Relaxed structures: F-43m SiC(110) on P21/m ZrS3(001)

3 cells of SiC(110) on 2 of ZrS3(001), with [1-1-2] along [100]; the film is strained by −3.5% and −3.5% in the plane and +1.3% along its normal. The learned potential PET-MAD placed the film on the substrate, for up to three pairs of terminations. DFT then relaxed up to 6 Å on each side of the interface, with the rest of the substrate held and the rest of the film rigid, and the same atoms of each slab alone.

The interface (36 C, 36 S, 36 Si and 12 Zr atoms), relaxed in r2SCAN+rVV10:
120
Lattice="0 5.1429 0 -7.2734 0 0 0 0 57.6" pbc="T T F"
S -6.37 1.978 7.271
S -2.734 1.978 7.271
S -6.364 5.057 7.264
S -2.727 5.057 7.264
Zr -4.548 0.947 8.84
Zr -0.911 0.947 8.84
S -4.546 3.519 9.752
S -0.909 3.519 9.752
S -6.365 0.942 10.704
S -2.728 0.942 10.704
Zr -6.364 3.515 11.615
Zr -2.728 3.515 11.615
S -4.546 2.474 13.175
S -0.909 2.474 13.175
S -4.546 4.537 13.195
S -0.909 4.537 13.195
S -6.364 1.086 16.215
S -2.728 1.086 16.215
S -6.364 3.149 16.235
S -2.728 3.149 16.235
Zr -4.546 2.108 17.795
Zr -0.909 2.108 17.795
S -4.546 4.681 18.692
S -0.909 4.681 18.692
S -6.364 2.108 19.664
S -2.728 2.108 19.664
Zr -6.364 4.681 20.561
Zr -2.728 4.681 20.561
S -4.546 0.56 22.141
S -0.909 0.56 22.141
S -4.546 3.64 22.121
S -0.909 3.64 22.121
S -6.364 2.251 25.161
S -2.728 2.251 25.161
S -6.364 4.315 25.181
S -2.728 4.315 25.181
Zr -4.546 3.274 26.741
Zr -0.909 3.274 26.741
S -0.948 0.705 27.612
S -4.506 0.667 27.667
S -6.382 3.268 28.592
S -2.71 3.264 28.658
Zr -6.44 0.676 29.463
Zr -2.609 0.643 29.563
S -4.527 1.871 30.717
S -0.784 1.935 31.094
S -0.848 4.45 31.255
S -4.759 5.085 31.313
C -0.385 4.793 33.063
Si -1.1 1.331 33.22
C -2.858 1.281 33.271
C -5.326 2.98 33.263
Si -5.832 4.667 33.287
Si -3.601 2.832 33.483
C -0.437 2.165 34.739
Si -1.026 3.89 34.699
C -5.293 0.442 34.788
Si -3.455 0.468 34.767
Si -5.89 2.168 34.77
C -2.845 3.889 34.767
Si -1.045 1.322 36.315
C -5.29 3.001 36.348
Si -5.879 4.734 36.338
C -0.44 4.729 36.282
C -2.874 1.29 36.352
Si -3.457 3.024 36.357
C -5.295 0.435 37.893
Si -3.461 0.46 37.898
Si -5.882 2.17 37.894
C -0.442 2.153 37.877
C -2.86 3.872 37.894
Si -1.03 3.891 37.871
C -2.867 1.294 39.448
Si -1.034 1.316 39.448
C -5.292 3.009 39.448
Si -3.458 3.03 39.448
Si -5.883 4.744 39.448
C -0.443 4.723 39.448
C -5.292 0.437 41.006
Si -3.458 0.459 41.006
Si -5.883 2.173 41.006
C -0.443 2.152 41.006
C -2.867 3.866 41.006
Si -1.034 3.887 41.006
C -2.867 1.294 42.564
Si -1.034 1.316 42.564
C -5.292 3.009 42.564
Si -3.458 3.03 42.564
Si -5.883 4.744 42.564
C -0.443 4.723 42.564
C -5.292 0.437 44.121
Si -3.458 0.459 44.122
Si -5.883 2.173 44.122
C -0.443 2.152 44.121
C -2.867 3.866 44.121
Si -1.034 3.887 44.122
C -2.866 1.297 45.672
Si -1.033 1.318 45.68
C -5.291 3.012 45.672
Si -3.458 3.032 45.68
Si -5.882 4.746 45.68
C -0.442 4.726 45.672
C -5.295 0.435 47.24
Si -3.46 0.457 47.213
C -0.446 2.15 47.24
Si -5.885 2.171 47.213
C -2.87 3.864 47.24
Si -1.036 3.886 47.213
C -2.857 1.312 48.786
Si -1.032 1.321 48.838
C -5.282 3.026 48.786
Si -3.457 3.035 48.838
Si -5.881 4.75 48.838
C -0.433 4.741 48.786
Si -3.584 0.284 50.12
Si -6.008 1.998 50.12
Si -1.159 3.713 50.12
C -5.291 0.439 50.383
C -0.442 2.154 50.383
C -2.867 3.868 50.383

The strained slab of F-43m SiC(110) alone (36 C and 36 Si atoms), relaxed in r2SCAN+rVV10:
72
Lattice="0 5.1429 0 -7.2734 0 0 0 0 30.24" pbc="T T F"
C -2.885 1.274 6.495
C -5.31 2.989 6.495
C -0.461 4.703 6.495
Si -1.16 1.143 6.76
Si -3.585 2.856 6.76
Si -6.01 4.571 6.76
C -5.29 0.445 8.1
Si -3.465 0.455 8.051
Si -5.889 2.17 8.052
C -0.441 2.159 8.1
C -2.866 3.874 8.1
Si -1.04 3.884 8.052
C -2.879 1.284 9.655
Si -1.045 1.306 9.68
C -5.303 2.998 9.656
Si -3.469 3.021 9.679
Si -5.894 4.735 9.68
C -0.455 4.712 9.656
C -5.297 0.435 11.227
Si -3.464 0.457 11.22
C -0.448 2.149 11.227
Si -5.889 2.17 11.22
C -2.874 3.864 11.227
Si -1.04 3.885 11.22
C -2.875 1.29 12.784
Si -1.042 1.311 12.784
C -5.3 3.004 12.784
Si -3.466 3.025 12.784
Si -5.891 4.74 12.784
C -0.451 4.719 12.784
C -5.3 0.433 14.342
Si -3.466 0.454 14.342
C -0.451 2.147 14.342
Si -5.891 2.168 14.342
C -2.875 3.861 14.342
Si -1.042 3.883 14.342
C -2.875 1.29 15.899
Si -1.042 1.311 15.9
C -5.3 3.004 15.899
Si -3.466 3.025 15.9
Si -5.891 4.74 15.9
C -0.451 4.719 15.899
C -5.3 0.433 17.457
Si -3.466 0.454 17.458
C -0.451 2.147 17.457
Si -5.891 2.168 17.458
C -2.875 3.861 17.457
Si -1.042 3.883 17.458
C -2.874 1.293 19.008
Si -1.041 1.313 19.016
C -5.299 3.007 19.008
Si -3.466 3.028 19.016
Si -5.89 4.742 19.016
C -0.45 4.721 19.008
Si -3.468 0.453 20.549
Si -5.893 2.167 20.549
Si -1.044 3.881 20.549
C -5.303 0.431 20.576
C -0.454 2.145 20.576
C -2.878 3.859 20.576
C -2.865 1.308 22.122
C -5.29 3.022 22.122
C -0.441 4.736 22.122
Si -1.04 1.317 22.174
Si -3.465 3.031 22.174
Si -5.889 4.745 22.174
Si -3.592 0.28 23.456
Si -6.016 1.994 23.456
Si -1.167 3.708 23.456
C -5.299 0.435 23.719
C -0.45 2.149 23.719
C -2.875 3.863 23.719
